Relaxed structures: Al0.625Ga0.375N/In0.125Al0.875N on AlN(0001)

Each layer is strained to the substrate's lattice, and an alloy is one quasirandom cell.

A superlattice of the two layers (Al35Ga10In3N48), relaxed in r2SCAN:
96
Lattice="6.204 0 0 -3.102 5.3728 0 0 0 30.6081" pbc="T T T"
N 0 1.722 0.628
N 3.102 1.742 0.607
N -1.568 4.516 0.631
N 1.568 4.516 0.631
Ga 0 3.567 1.232
Al 1.553 0.894 1.269
Al 4.651 0.894 1.269
Ga 3.102 3.564 1.276
N 1.554 0.928 3.17
N 4.65 0.928 3.17
N 0 3.538 3.183
N 3.102 3.536 3.208
Al 0 1.781 3.799
Al 3.102 1.778 3.813
Ga -1.547 4.475 3.829
Ga 1.547 4.475 3.829
N 0 1.826 5.69
N 3.102 1.824 5.7
N -1.55 4.435 5.783
N 1.55 4.435 5.783
Ga 1.549 0.9 6.373
Ga 4.655 0.9 6.373
Al 0 3.569 6.377
Al 3.102 3.571 6.376
N 1.549 0.896 8.321
N 4.655 0.896 8.321
N 0 3.57 8.277
N 3.102 3.572 8.276
Al 0 1.789 8.909
Al 3.102 1.788 8.899
Al -1.55 4.47 8.882
Al 1.55 4.47 8.882
N 3.102 1.748 10.78
N 0 1.751 10.797
N -1.549 4.512 10.772
N 1.549 4.512 10.772
Al 1.555 0.898 11.413
Al 4.649 0.898 11.413
Ga 0 3.577 11.437
Ga 3.102 3.571 11.417
N 1.561 0.939 13.31
N 4.643 0.939 13.31
N 0 3.543 13.392
N 3.102 3.533 13.353
Al 0 1.759 13.955
Al 3.102 1.78 13.986
Ga -1.567 4.497 13.977
Ga 1.567 4.497 13.977
N 0 1.642 15.832
N 3.102 1.787 15.919
N -1.671 4.549 15.906
N 1.671 4.549 15.906
Al 1.541 0.898 16.544
Al 4.663 0.898 16.544
Al 3.102 3.584 16.546
In 0 3.563 16.597
N 1.543 0.905 18.465
N 4.661 0.905 18.465
N 3.102 3.59 18.455
N 0 3.586 18.704
Al 3.102 1.801 19.071
Al -1.576 4.495 19.128
Al 1.576 4.495 19.128
Al 0 1.776 19.155
N 0 1.787 21.05
N 3.102 1.809 20.963
N -1.573 4.492 21.009
N 1.573 4.492 21.009
Al 1.574 0.901 21.605
Al 4.63 0.901 21.605
Al 0 3.613 21.585
Al 3.102 3.583 21.626
N 1.681 0.848 23.466
N 4.523 0.848 23.466
N 3.102 3.579 23.534
N 0 3.733 23.477
Al -1.558 4.502 24.127
Al 1.558 4.502 24.127
In 0 1.793 24.202
Al 3.102 1.792 24.172
N -1.671 4.563 26.02
N 1.671 4.563 26.02
N 3.102 1.795 26.119
N 0 1.668 26.292
Al 3.102 3.602 26.721
Al 1.566 0.884 26.787
Al 4.638 0.884 26.787
In 0 3.644 26.836
N 1.564 0.872 28.695
N 4.64 0.872 28.695
N 3.102 3.578 28.665
N 0 3.572 28.937
Al 0 1.744 29.339
Al 3.102 1.779 29.31
Al -1.572 4.478 29.364
Al 1.572 4.478 29.364
